Relaxed structures from a DFT study of these cases:
- Mo in place of one Si atom 0.4 Å below the Sc-terminated ScSi(010) surface; axes c < a < b
- Mo in place of one Si atom 2.1 Å below the Sc-terminated ScSi(010) surface; axes c < a < b
- Mo in place of one Si atom 5.4 Å below the Sc-terminated ScSi(010) surface; axes c < a < b

They can include metastable forms, forms that only their symmetry keeps from distorting, and reference structures, such as a clean host or a free molecule. Many lattices were held, and may come from another functional. Learned potentials proposed many of the starting structures, and made any amorphous part.

A slab (1 Mo, 24 Sc and 23 Si atoms), relaxed in rev-vdW-DF2 with the first 16 atoms held:
48
Lattice="7.9506 0 0 -3.9753 7.3165 0 0 0 26.1" pbc="T T F"
Sc 1.988 2.744 5.5
Sc 5.963 2.744 5.5
Sc -1.988 6.402 5.5
Sc 1.988 6.402 5.5
Si 0 0.915 6.062
Si 3.975 0.915 6.062
Si 0 4.573 6.062
Si 3.975 4.573 6.062
Si 0 2.744 7.682
Si 3.975 2.744 7.682
Si 0 6.402 7.682
Si 3.975 6.402 7.682
Sc 1.988 0.915 8.244
Sc 5.963 0.915 8.244
Sc -1.988 4.573 8.244
Sc 1.988 4.573 8.244
Sc -0.001 2.745 10.433
Sc 3.974 2.742 10.433
Sc -0.001 6.402 10.433
Sc 3.974 6.402 10.432
Si 1.984 0.913 10.996
Si 5.965 0.913 10.996
Si -1.992 4.573 10.996
Si 1.989 4.574 10.996
Si 1.986 2.744 12.606
Si 5.962 2.744 12.605
Si -1.999 6.402 12.611
Si 1.996 6.402 12.611
Sc -0.001 0.929 13.189
Sc 3.974 0.904 13.174
Sc -0.002 4.583 13.174
Sc 3.974 4.558 13.19
Sc 1.985 2.744 15.369
Sc 5.96 2.744 15.369
Sc -2.024 6.402 15.379
Sc 2.018 6.402 15.38
Si 3.972 0.907 15.921
Si -0.003 4.581 15.92
Si -0.003 0.895 15.988
Si 3.973 4.592 15.989
Si 3.973 2.716 17.568
Si -0.002 2.771 17.566
Si -0.003 6.402 17.554
Mo 3.972 6.402 17.772
Sc 1.934 0.874 18.061
Sc 6.011 0.875 18.061
Sc -2.041 4.613 18.061
Sc 2.035 4.613 18.061

A slab (1 Mo, 24 Sc and 23 Si atoms), relaxed in rev-vdW-DF2 with the first 16 atoms held:
48
Lattice="7.9506 0 0 -3.9753 7.3165 0 0 0 26.1" pbc="T T F"
Sc 1.988 2.744 5.5
Sc 5.963 2.744 5.5
Sc -1.988 6.402 5.5
Sc 1.988 6.402 5.5
Si 0 0.915 6.062
Si 3.975 0.915 6.062
Si 0 4.573 6.062
Si 3.975 4.573 6.062
Si 0 2.744 7.682
Si 3.975 2.744 7.682
Si 0 6.402 7.682
Si 3.975 6.402 7.682
Sc 1.988 0.915 8.244
Sc 5.963 0.915 8.244
Sc -1.988 4.573 8.244
Sc 1.988 4.573 8.244
Sc -0.001 2.742 10.424
Sc 3.974 2.742 10.436
Sc -0.001 6.4 10.439
Sc 3.974 6.393 10.438
Si 1.982 0.902 10.99
Si 5.966 0.902 10.99
Si -1.992 4.579 10.999
Si 1.989 4.579 10.999
Si 1.979 2.744 12.568
Si 5.969 2.744 12.568
Si -1.997 6.396 12.632
Si 1.994 6.396 12.632
Sc -0.002 0.91 13.177
Sc 3.974 0.929 13.191
Sc -0.002 4.581 13.181
Sc 3.974 4.545 13.284
Sc 1.881 2.763 15.29
Sc 6.064 2.763 15.289
Sc -2 6.413 15.4
Sc 1.994 6.413 15.399
Si -0.004 0.878 15.933
Si 3.973 1.101 15.967
Si -0.003 4.652 15.956
Mo 3.972 3.758 16.627
Si -0.004 2.764 17.539
Si 3.971 6.343 17.509
Si -0.003 6.477 17.591
Sc 2.027 1.021 18.052
Sc 5.916 1.021 18.053
Sc -1.982 4.555 18.124
Sc 1.975 4.554 18.124
Si 3.971 2.709 18.916

A slab (1 Mo, 24 Sc and 23 Si atoms), relaxed in rev-vdW-DF2 with the first 16 atoms held:
48
Lattice="7.9506 0 0 -3.9753 7.3165 0 0 0 26.1" pbc="T T F"
Sc 1.988 2.744 5.5
Sc 5.963 2.744 5.5
Sc -1.988 6.402 5.5
Sc 1.988 6.402 5.5
Si 0 0.915 6.062
Si 3.975 0.915 6.062
Si 0 4.573 6.062
Si 3.975 4.573 6.062
Si 0 2.744 7.682
Si 3.975 2.744 7.682
Si 0 6.402 7.682
Si 3.975 6.402 7.682
Sc 1.988 0.915 8.244
Sc 5.963 0.915 8.244
Sc -1.988 4.573 8.244
Sc 1.988 4.573 8.244
Sc -0.002 6.402 10.413
Sc 3.973 6.402 10.413
Sc 0.041 2.744 10.468
Sc 3.93 2.744 10.467
Si 1.985 0.892 11.021
Si 5.961 0.937 10.997
Si -1.99 4.551 10.997
Si 1.985 4.594 11.021
Si 5.96 2.744 12.614
Si -1.991 6.38 12.569
Si 1.985 6.423 12.569
Mo 1.983 2.744 12.751
Sc 0.021 0.911 13.189
Sc 3.948 0.912 13.189
Sc 0.021 4.576 13.19
Sc 3.948 4.575 13.19
Sc 5.959 2.744 15.405
Sc -1.991 6.422 15.372
Sc 1.984 6.382 15.372
Sc 1.984 2.744 15.477
Si -0.017 0.903 15.982
Si 3.985 0.903 15.982
Si -0.017 4.585 15.983
Si 3.985 4.585 15.982
Si -0.003 6.402 17.637
Si 3.972 6.402 17.637
Si -0.02 2.743 17.655
Si 3.988 2.744 17.655
Sc 1.984 0.917 18.031
Sc 5.959 0.901 18.049
Sc -1.991 4.587 18.049
Sc 1.984 4.571 18.032
